Relaxed surfaces of Ba2O3H2 (R-3m)

Miller indices refer to the conventional cell with roughly a = 4.0 Å, c = 25.0 Å. A slab's termination, or an adsorbate's site, needn't be the most stable one. Unless it was free, the lattice is the bulk crystal's, which may come from another functional.

A (0001) slab (4 Ba, 4 H and 6 O atoms), relaxed in r2SCAN:
14
Lattice="4.053 0 0 -2.0265 3.51 0 0 0 31.7484" pbc="T T F"
H 0 0 7.907
O 0 0 8.867
Ba 2.027 1.17 10.157
O 0 2.34 11.726
Ba 0 0 13.293
O 2.027 1.17 14.589
H 2.027 1.17 15.552
H 0 2.34 16.196
O 0 2.34 17.159
Ba 0 0 18.455
O 2.027 1.17 20.023
Ba 0 2.34 21.591
O 0 0 22.881
H 0 0 23.842
